Relaxed surfaces of AgCd4P11 (F-43m)

Miller indices refer to the conventional cell with roughly a = 11.2 Å. A slab's termination, or an adsorbate's site, needn't be the most stable one. Unless it was free, the lattice is the bulk crystal's, which may come from another functional.

A (111) slab (2 Ag, 8 Cd and 22 P atoms), relaxed in r2SCAN with the first 16 atoms held:
32
Lattice="7.9608 0 0 -3.9804 6.8942 0 0 0 24.9432" pbc="T T F"
Cd 0 0 10.373
P -1.831 3.539 10.366
P 1.831 3.539 10.366
P 0 6.711 10.366
P 0 2.515 11.09
P -1.802 5.637 11.09
P 1.802 5.637 11.09
Ag 3.98 2.298 11.243
Cd 0 2.352 13.7
Cd -1.943 5.718 13.7
Cd 1.943 5.718 13.7
P 3.98 2.298 13.875
P 0 4.596 14.493
P 2.178 1.257 14.647
P 5.783 1.257 14.647
P 3.98 4.379 14.647
P 0 0 6.163
P 0 4.596 7.36
Cd 1.74 1.004 7.572
Cd 6.221 1.004 7.572
Cd 3.98 4.886 7.572
P -1.802 3.556 8.182
P 1.802 3.556 8.182
P 0 6.677 8.182
P 2.197 1.269 16.862
P 5.763 1.269 16.862
P 3.98 4.357 16.862
Cd 0 4.596 16.983
Ag 0 0 17.126
P 3.98 0.269 17.702
P 2.223 3.313 17.702
P 5.738 3.313 17.702

A (110) slab (3 Ag, 12 Cd and 33 P atoms), relaxed in r2SCAN with the first 20 atoms held:
48
Lattice="7.9608 0 0 0 11.2582 0 0 0 26.2473" pbc="T T F"
P 3.98 9.739 10.975
Cd 0 9.884 11.087
Cd 3.98 4.255 11.18
P 1.802 2.815 11.321
P 6.158 2.815 11.321
P 0 4.11 11.292
Ag 3.98 0 13.124
P 0 0.266 13.124
P 1.831 1.519 13.124
P 6.129 1.519 13.124
P 0 5.364 13.124
P 3.98 5.629 13.124
Cd 2.037 7.003 13.124
Cd 5.924 7.003 13.124
P 1.802 2.815 14.926
P 6.158 2.815 14.926
P 0 4.11 14.955
Cd 3.98 4.255 15.067
Cd 0 9.884 15.161
P 3.98 9.739 15.273
P 2.237 8.303 7.352
P 5.724 8.303 7.352
P 3.98 9.664 7.37
Cd 0 9.6 7.606
P 0 0.827 7.74
P 3.98 5.821 9.077
P 2.198 7.122 9.186
P 5.762 7.122 9.186
P 3.98 10.96 9.187
Cd 1.769 1.046 9.378
Cd 6.192 1.046 9.378
Ag 0 6.015 9.623
P 2.158 8.458 10.963
P 5.802 8.458 10.963
P 2.158 8.458 15.284
P 5.802 8.458 15.284
Ag 0 6.015 16.624
Cd 1.769 1.046 16.87
Cd 6.192 1.046 16.87
P 2.198 7.122 17.061
P 5.762 7.122 17.061
P 3.98 10.96 17.06
P 3.98 5.821 17.17
P 0 0.827 18.508
Cd 0 9.6 18.642
P 2.237 8.303 18.896
P 5.724 8.303 18.896
P 3.98 9.664 18.877

A (331) slab (4 Ag, 16 Cd and 44 P atoms), relaxed in r2SCAN with the first 30 atoms held:
64
Lattice="7.9608 0 0 3.9804 17.3501 0 0 0 26.1247" pbc="T T F"
P 3.98 11.725 10.907
Cd 1.943 3.164 11.044
Cd 6.017 3.164 11.044
Cd 7.961 11.893 10.983
P 5.783 10.458 11.176
P 10.139 10.458 11.176
P 3.98 1.568 11.42
P 7.961 1.826 11.359
P 6.129 15.176 12.302
P 9.792 15.176 12.302
Cd 3.98 6.435 12.366
P 7.961 6.319 12.508
P 7.961 13.956 12.59
Ag 3.98 13.697 12.65
P 1.802 5.065 12.833
P 6.158 5.065 12.833
P 3.98 0.768 13.49
Cd 7.961 0.935 13.566
Cd 5.924 9.556 13.627
Cd 9.998 9.556 13.627
P 6.158 16.85 13.759
P 9.763 16.85 13.759
P 3.98 8.218 13.942
P 7.961 7.96 14.003
P 1.831 4.218 14.885
P 6.129 4.218 14.885
Cd 7.961 12.827 14.948
P 3.98 12.711 15.091
Ag 3.98 2.739 15.233
P 7.961 2.998 15.172
P 7.961 13.273 7.037
P 3.98 10.805 7.389
Cd 7.961 10.827 7.588
P 2.23 9.487 7.682
P 5.731 9.487 7.682
Cd 6.217 13.715 8.657
Cd 9.705 13.715 8.657
P 3.98 12.472 8.866
P 2.197 8.764 9.742
P 5.764 8.764 9.742
P 7.961 17.271 9.897
P 3.98 7.484 9.955
P 6.249 15.871 10.225
P 9.672 15.871 10.225
Cd 3.98 17.049 10.216
Ag 7.961 7.79 10.463
P 5.808 11.478 15.381
P 10.113 11.478 15.381
P 7.961 7.068 16.03
Cd 6.177 15.561 16.089
Cd 9.744 15.561 16.089
Cd 3.98 7.21 16.198
P 1.755 5.781 16.426
P 6.206 5.781 16.426
P 3.98 14.307 16.554
Ag 7.961 9.315 17.195
P 5.774 10.566 17.406
P 10.148 10.566 17.406
P 7.961 15.793 17.705
P 3.98 9.341 17.761
Cd 7.961 13.376 18.39
P 3.98 13.457 18.617
P 5.732 12.143 18.922
P 10.19 12.143 18.922
